Relaxed structures: Ti3RuPd4

Films of Ti3RuPd4 with (110) faces were cut to different thicknesses. Each has the bulk's composition, and bare surfaces. Indices refer to the conventional cell of the ordered crystal (P4/mmm). The in-plane lattice was held at the bulk's, and all atoms relaxed.

Ti3RuPd4 (P4/mmm), relaxed in PBEsol:
{"group": "P4/mmm", "cell": {"a": 3.166, "c": 11.745}, "sites": [["Pd", "2g", 0, 0, 0.2585], ["Pd", "2h", 0.5, 0.5, 0.1175], ["Ru", "1b", 0, 0, 0.5], ["Ti", "1a", 0, 0, 0], ["Ti", "2h", 0.5, 0.5, 0.3706]]}

Ti3RuPd4 (P4/mmm), relaxed in r2SCAN+D3(BJ):
{"group": "P4/mmm", "cell": {"a": 3.163, "c": 11.804}, "sites": [["Pd", "2g", 0, 0, 0.2587], ["Pd", "2h", 0.5, 0.5, 0.1172], ["Ru", "1b", 0, 0, 0.5], ["Ti", "1a", 0, 0, 0], ["Ti", "2h", 0.5, 0.5, 0.3707]]}

The (110) surface of Ti3RuPd4 (P4/mmm), 4.5 Å film, relaxed in r2SCAN:
16
Lattice="11.888 0 0 0 4.4967 0 0 0 15.2388" pbc="T T F"
Ti 0 2.248 6.521
Pd 1.355 0 6.59
Ti 4.479 0 6.555
Ti 7.409 0 6.555
Pd 10.533 0 6.59
Pd 3.109 2.248 6.568
Pd 8.779 2.248 6.568
Ru 5.944 2.248 6.682
Ru 5.944 0 8.557
Pd 1.355 2.248 8.648
Pd 10.533 2.248 8.648
Ti 0 0 8.718
Pd 3.109 0 8.671
Pd 8.779 0 8.671
Ti 4.479 2.248 8.684
Ti 7.409 2.248 8.684

The (110) surface of Ti3RuPd4 (P4/mmm), 4.5 Å film, relaxed in PBEsol:
16
Lattice="11.7452 0 0 0 4.4773 0 0 0 15.2388" pbc="T T F"
Ti 0 2.239 6.511
Pd 1.347 0 6.607
Ti 4.412 0 6.558
Ti 7.333 0 6.558
Pd 10.398 0 6.607
Pd 3.068 2.239 6.562
Pd 8.677 2.239 6.562
Ru 5.873 2.239 6.687
Ru 5.873 0 8.552
Pd 1.347 2.239 8.632
Pd 10.398 2.239 8.632
Ti 0 0 8.728
Pd 3.068 0 8.677
Pd 8.677 0 8.677
Ti 4.412 2.239 8.681
Ti 7.333 2.239 8.681

The (110) surface of Ti3RuPd4 (P4/mmm), 6.7 Å film, relaxed in r2SCAN:
24
Lattice="11.888 0 0 0 4.4967 0 0 0 17.4776" pbc="T T F"
Ti 4.489 0 6.525
Ti 7.399 0 6.525
Ti 0 2.248 6.504
Pd 3.071 2.248 6.549
Pd 8.817 2.248 6.549
Pd 1.382 0 6.561
Pd 10.506 0 6.561
Ru 5.944 2.248 6.718
Ti 0 0 8.739
Pd 3.123 0 8.739
Ru 5.944 0 8.739
Pd 8.765 0 8.739
Pd 1.363 2.248 8.739
Ti 4.449 2.248 8.739
Ti 7.439 2.248 8.739
Pd 10.525 2.248 8.739
Ru 5.944 2.248 10.759
Pd 1.382 0 10.916
Pd 10.506 0 10.916
Pd 3.071 2.248 10.929
Pd 8.817 2.248 10.929
Ti 4.489 0 10.952
Ti 7.399 0 10.952
Ti 0 2.248 10.974

The (110) surface of Ti3RuPd4 (P4/mmm), 6.7 Å film, relaxed in PBEsol:
24
Lattice="11.7452 0 0 0 4.4773 0 0 0 17.4776" pbc="T T F"
Ti 4.421 0 6.535
Ti 7.324 0 6.535
Ti 0 2.239 6.506
Pd 1.374 0 6.572
Pd 10.371 0 6.572
Pd 3.022 2.239 6.556
Pd 8.723 2.239 6.556
Ru 5.873 2.239 6.723
Ti 0 0 8.739
Pd 3.078 0 8.739
Ru 5.873 0 8.739
Pd 8.667 0 8.739
Pd 1.35 2.239 8.739
Ti 4.387 2.239 8.739
Ti 7.358 2.239 8.739
Pd 10.395 2.239 8.739
Ru 5.873 2.239 10.754
Pd 1.374 0 10.905
Ti 4.421 0 10.942
Ti 7.324 0 10.942
Pd 10.371 0 10.905
Pd 3.022 2.239 10.921
Pd 8.723 2.239 10.921
Ti 0 2.239 10.972

The (110) surface of Ti3RuPd4 (P4/mmm), 9.0 Å film, relaxed in r2SCAN:
32
Lattice="11.888 0 0 0 4.4967 0 0 0 19.7163" pbc="T T F"
Pd 1.373 0 6.499
Ti 4.508 0 6.54
Ti 7.38 0 6.54
Pd 10.515 0 6.499
Ti 0 2.248 6.498
Pd 3.09 2.248 6.542
Pd 8.798 2.248 6.542
Ru 5.944 2.248 6.763
Ti 0 0 8.704
Pd 3.076 0 8.686
Ru 5.944 0 8.745
Pd 8.812 0 8.686
Pd 1.372 2.248 8.712
Ti 4.411 2.248 8.741
Ti 7.477 2.248 8.741
Pd 10.516 2.248 8.712
Pd 1.372 0 11.004
Ti 4.411 0 10.976
Ti 7.477 0 10.976
Pd 10.516 0 11.004
Ti 0 2.248 11.013
Pd 3.076 2.248 11.03
Ru 5.944 2.248 10.971
Pd 8.812 2.248 11.03
Ru 5.944 0 12.954
Ti 0 0 13.218
Pd 3.09 0 13.175
Pd 8.798 0 13.175
Pd 1.373 2.248 13.217
Ti 4.508 2.248 13.177
Ti 7.38 2.248 13.177
Pd 10.515 2.248 13.217

The (110) surface of Ti3RuPd4 (P4/mmm), 9.0 Å film, relaxed in PBEsol:
32
Lattice="11.7452 0 0 0 4.4773 0 0 0 19.7163" pbc="T T F"
Pd 1.365 0 6.522
Pd 10.381 0 6.522
Ti 0 2.239 6.502
Pd 3.046 2.239 6.55
Pd 8.7 2.239 6.55
Ti 4.437 0 6.557
Ti 7.309 0 6.557
Ru 5.873 2.239 6.772
Ti 0 0 8.712
Pd 3.03 0 8.7
Ru 5.873 0 8.749
Pd 8.715 0 8.7
Pd 1.361 2.239 8.71
Ti 4.349 2.239 8.745
Ti 7.396 2.239 8.745
Pd 10.385 2.239 8.71
Pd 1.361 0 11.007
Ti 4.349 0 10.971
Ti 7.396 0 10.971
Pd 10.385 0 11.007
Ti 0 2.239 11.004
Pd 3.03 2.239 11.016
Ru 5.873 2.239 10.968
Pd 8.715 2.239 11.016
Ru 5.873 0 12.944
Ti 0 0 13.214
Pd 3.046 0 13.167
Pd 8.7 0 13.167
Pd 1.365 2.239 13.194
Ti 4.437 2.239 13.159
Ti 7.309 2.239 13.159
Pd 10.381 2.239 13.194

The (110) surface of Ti3RuPd4 (P4/mmm), 11.2 Å film, relaxed in r2SCAN:
40
Lattice="11.888 0 0 0 4.4967 0 0 0 21.9551" pbc="T T F"
Pd 1.379 0 6.5
Ti 4.51 0 6.541
Ti 7.378 0 6.541
Pd 10.509 0 6.5
Ti 0 2.248 6.465
Pd 3.104 2.248 6.528
Pd 8.784 2.248 6.528
Ru 5.944 2.248 6.777
Ti 0 0 8.696
Pd 3.086 0 8.698
Pd 8.802 0 8.698
Pd 1.367 2.248 8.665
Ti 4.418 2.248 8.745
Ti 7.47 2.248 8.745
Pd 10.521 2.248 8.665
Ru 5.944 0 8.777
Pd 1.382 0 10.978
Ti 4.4 0 10.978
Ti 7.488 0 10.978
Pd 10.506 0 10.978
Ti 0 2.248 10.978
Pd 3.035 2.248 10.978
Ru 5.944 2.248 10.978
Pd 8.853 2.248 10.978
Ru 5.944 0 13.178
Ti 4.418 2.248 13.21
Ti 7.47 2.248 13.21
Ti 0 0 13.259
Pd 3.086 0 13.257
Pd 8.802 0 13.257
Pd 1.367 2.248 13.291
Pd 10.521 2.248 13.291
Ru 5.944 2.248 15.178
Ti 4.51 0 15.414
Ti 7.378 0 15.414
Pd 3.104 2.248 15.428
Pd 8.784 2.248 15.428
Pd 1.379 0 15.455
Pd 10.509 0 15.455
Ti 0 2.248 15.49

The (110) surface of Ti3RuPd4 (P4/mmm), 11.2 Å film, relaxed in PBEsol:
40
Lattice="11.7452 0 0 0 4.4773 0 0 0 21.9551" pbc="T T F"
Pd 1.372 0 6.531
Pd 10.374 0 6.531
Ti 0 2.239 6.476
Pd 3.059 2.239 6.541
Pd 8.686 2.239 6.541
Ti 4.44 0 6.562
Ti 7.305 0 6.562
Ru 5.873 2.239 6.791
Ti 0 0 8.709
Pd 3.042 0 8.716
Pd 8.703 0 8.716
Pd 1.357 2.239 8.671
Pd 10.388 2.239 8.671
Ru 5.873 0 8.782
Ti 4.357 2.239 8.755
Ti 7.388 2.239 8.755
Pd 1.371 0 10.978
Ti 4.344 0 10.978
Ti 7.402 0 10.978
Pd 10.374 0 10.978
Ti 0 2.239 10.978
Pd 2.988 2.239 10.978
Ru 5.873 2.239 10.978
Pd 8.757 2.239 10.978
Ti 0 0 13.246
Pd 3.042 0 13.239
Ru 5.873 0 13.173
Pd 8.703 0 13.239
Ti 4.357 2.239 13.2
Ti 7.388 2.239 13.2
Pd 1.357 2.239 13.284
Pd 10.388 2.239 13.284
Ru 5.873 2.239 15.164
Pd 1.372 0 15.424
Ti 4.44 0 15.393
Ti 7.305 0 15.393
Pd 10.374 0 15.424
Pd 3.059 2.239 15.414
Pd 8.686 2.239 15.414
Ti 0 2.239 15.479

The (110) surface of Ti3RuPd4 (P4/mmm), 11.2 Å film, relaxed in r2SCAN+D3(BJ):
40
Lattice="11.8046 0 0 0 4.4731 0 0 0 21.9551" pbc="T T F"
Pd 1.374 0 6.504
Ti 4.473 0 6.543
Ti 7.332 0 6.543
Pd 10.43 0 6.504
Ti 0 2.237 6.469
Pd 3.074 2.237 6.532
Pd 8.731 2.237 6.532
Ru 5.902 2.237 6.782
Ti 0 0 8.703
Pd 3.058 0 8.707
Pd 8.747 0 8.707
Pd 1.362 2.237 8.677
Pd 10.443 2.237 8.677
Ru 5.902 0 8.785
Ti 4.382 2.237 8.753
Ti 7.423 2.237 8.753
Pd 1.376 0 10.978
Ti 4.367 0 10.978
Ti 7.438 0 10.978
Pd 10.429 0 10.978
Ti 0 2.237 10.978
Pd 3.01 2.237 10.978
Ru 5.902 2.237 10.978
Pd 8.794 2.237 10.978
Pd 3.058 0 13.248
Ru 5.902 0 13.17
Pd 8.747 0 13.248
Ti 4.382 2.237 13.203
Ti 7.423 2.237 13.203
Ti 0 0 13.252
Pd 1.362 2.237 13.278
Pd 10.443 2.237 13.278
Ru 5.902 2.237 15.173
Ti 4.473 0 15.412
Ti 7.332 0 15.412
Pd 3.074 2.237 15.423
Pd 8.731 2.237 15.423
Pd 1.374 0 15.451
Pd 10.43 0 15.451
Ti 0 2.237 15.486
